Relaxed structures: ScZrBi

In ScZrBi, every Sc atom was replaced by Ti, Y or Hf. Each began in the structure of ScZrBi, and the atoms and the lattice relaxed within its symmetry.

ScZrBi (I4/mmm), relaxed in AM05 (VASP):
{"group": "I4/mmm", "cell": {"a": 4.183, "c": 16.082}, "sites": [["Bi", "4e", 0, 0, 0.3575], ["Sc", "4e", 0, 0, 0.1722], ["Zr", "4c", 0, 0.5, 0]]}

ScZrBi (I4/mmm), relaxed in TM (VASP):
{"group": "I4/mmm", "cell": {"a": 4.209, "c": 16.1}, "sites": [["Bi", "4e", 0, 0, 0.358], ["Sc", "4e", 0, 0, 0.1724], ["Zr", "4c", 0, 0.5, 0]]}

ScZrBi (I4/mmm), relaxed in WC (SIESTA):
{"group": "I4/mmm", "cell": {"a": 4.201, "c": 16.112}, "sites": [["Bi", "4e", 0, 0, 0.3562], ["Sc", "4e", 0, 0, 0.1713], ["Zr", "4c", 0, 0.5, 0]]}

TiZrBi (I4/mmm), relaxed in PBEsol (our DFT code):
{"group": "I4/mmm", "cell": {"a": 4.138, "c": 15.108}, "sites": [["Bi", "4e", 0, 0, 0.3483], ["Ti", "4e", 0, 0, 0.1605], ["Zr", "4c", 0, 0.5, 0]]}

TiZrBi (I4/mmm), relaxed in r2SCAN+SOC (our DFT code):
{"group": "I4/mmm", "cell": {"a": 4.201, "c": 15.162}, "sites": [["Bi", "4e", 0, 0, 0.3483], ["Ti", "4e", 0, 0, 0.1593], ["Zr", "4c", 0, 0.5, 0]]}

TiZrBi (I4/mmm), relaxed in TM (VASP):
{"group": "I4/mmm", "cell": {"a": 4.162, "c": 15.152}, "sites": [["Bi", "4e", 0, 0, 0.3489], ["Ti", "4e", 0, 0, 0.1607], ["Zr", "4c", 0, 0.5, 0]]}

TiZrBi (I4/mmm), relaxed in HSE06 (our DFT code):
{"group": "I4/mmm", "cell": {"a": 4.183, "c": 15.1}, "sites": [["Bi", "4e", 0, 0, 0.3498], ["Ti", "4e", 0, 0, 0.1625], ["Zr", "4c", 0, 0.5, 0]]}

TiZrBi (I4/mmm), relaxed in WC (SIESTA):
{"group": "I4/mmm", "cell": {"a": 4.169, "c": 15.162}, "sites": [["Bi", "4e", 0, 0, 0.3474], ["Ti", "4e", 0, 0, 0.1591], ["Zr", "4c", 0, 0.5, 0]]}

YZrBi (I4/mmm), relaxed in r2SCAN+SOC (our DFT code):
{"group": "I4/mmm", "cell": {"a": 4.328, "c": 16.966}, "sites": [["Bi", "4e", 0, 0, 0.3658], ["Y", "4e", 0, 0, 0.1758], ["Zr", "4c", 0, 0.5, 0]]}

YZrBi (I4/mmm), relaxed in TM (VASP):
{"group": "I4/mmm", "cell": {"a": 4.304, "c": 16.819}, "sites": [["Bi", "4e", 0, 0, 0.3665], ["Y", "4e", 0, 0, 0.1764], ["Zr", "4c", 0, 0.5, 0]]}

YZrBi (I4/mmm), relaxed in HSE06 (our DFT code):
{"group": "I4/mmm", "cell": {"a": 4.326, "c": 16.911}, "sites": [["Bi", "4e", 0, 0, 0.3668], ["Y", "4e", 0, 0, 0.1759], ["Zr", "4c", 0, 0.5, 0]]}

YZrBi (I4/mmm), relaxed in WC (SIESTA):
{"group": "I4/mmm", "cell": {"a": 4.292, "c": 16.826}, "sites": [["Bi", "4e", 0, 0, 0.3648], ["Y", "4e", 0, 0, 0.1758], ["Zr", "4c", 0, 0.5, 0]]}

HfZrBi (I4/mmm), relaxed in PBEsol (our DFT code):
{"group": "I4/mmm", "cell": {"a": 4.214, "c": 15.531}, "sites": [["Bi", "4e", 0, 0, 0.3557], ["Hf", "4e", 0, 0, 0.1659], ["Zr", "4c", 0, 0.5, 0]]}

HfZrBi (I4/mmm), relaxed in AM05 (VASP):
{"group": "I4/mmm", "cell": {"a": 4.21, "c": 15.54}, "sites": [["Bi", "4e", 0, 0, 0.3558], ["Hf", "4e", 0, 0, 0.1662], ["Zr", "4c", 0, 0.5, 0]]}

HfZrBi (I4/mmm), relaxed in r2SCAN+SOC (our DFT code):
{"group": "I4/mmm", "cell": {"a": 4.246, "c": 15.658}, "sites": [["Bi", "4e", 0, 0, 0.3555], ["Hf", "4e", 0, 0, 0.1666], ["Zr", "4c", 0, 0.5, 0]]}

HfZrBi (I4/mmm), relaxed in TM (VASP):
{"group": "I4/mmm", "cell": {"a": 4.209, "c": 15.627}, "sites": [["Bi", "4e", 0, 0, 0.3566], ["Hf", "4e", 0, 0, 0.1683], ["Zr", "4c", 0, 0.5, 0]]}

HfZrBi (I4/mmm), relaxed in HSE06 (our DFT code):
{"group": "I4/mmm", "cell": {"a": 4.195, "c": 15.904}, "sites": [["Bi", "4e", 0, 0, 0.3595], ["Hf", "4e", 0, 0, 0.1736], ["Zr", "4c", 0, 0.5, 0]]}

HfZrBi (I4/mmm), relaxed in WC (SIESTA):
{"group": "I4/mmm", "cell": {"a": 4.24, "c": 15.553}, "sites": [["Bi", "4e", 0, 0, 0.3538], ["Hf", "4e", 0, 0, 0.164], ["Zr", "4c", 0, 0.5, 0]]}

YZrBi (I4/mmm), held on the lattice of ScZrBi, relaxed in r2SCAN (our DFT code):
{"group": "I4/mmm", "cell": {"a": 4.236, "c": 16.21}, "sites": [["Bi", "4e", 0, 0, 0.3642], ["Y", "4e", 0, 0, 0.1754], ["Zr", "4c", 0, 0.5, 0]]}

YZrBi (I4/mmm), held on the lattice of ScZrBi, relaxed in PBEsol (our DFT code):
{"group": "I4/mmm", "cell": {"a": 4.177, "c": 16.065}, "sites": [["Bi", "4e", 0, 0, 0.364], ["Y", "4e", 0, 0, 0.1758], ["Zr", "4c", 0, 0.5, 0]]}

YZrBi (I4/mmm), held on the lattice of ScZrBi, relaxed in r2SCAN+SOC (our DFT code):
{"group": "I4/mmm", "cell": {"a": 4.232, "c": 16.197}, "sites": [["Bi", "4e", 0, 0, 0.3641], ["Y", "4e", 0, 0, 0.1754], ["Zr", "4c", 0, 0.5, 0]]}

YZrBi (I4/mmm), held on the lattice of ScZrBi, relaxed in TM (VASP):
{"group": "I4/mmm", "cell": {"a": 4.209, "c": 16.106}, "sites": [["Bi", "4e", 0, 0, 0.3646], ["Y", "4e", 0, 0, 0.1758], ["Zr", "4c", 0, 0.5, 0]]}

YZrBi (I4/mmm), held on the lattice of ScZrBi, relaxed in HSE06 (our DFT code):
{"group": "I4/mmm", "cell": {"a": 4.227, "c": 16.161}, "sites": [["Bi", "4e", 0, 0, 0.3647], ["Y", "4e", 0, 0, 0.1756], ["Zr", "4c", 0, 0.5, 0]]}

YZrBi (I4/mmm), held on the lattice of ScZrBi, relaxed in WC (SIESTA):
{"group": "I4/mmm", "cell": {"a": 4.2, "c": 16.112}, "sites": [["Bi", "4e", 0, 0, 0.3629], ["Y", "4e", 0, 0, 0.1751], ["Zr", "4c", 0, 0.5, 0]]}
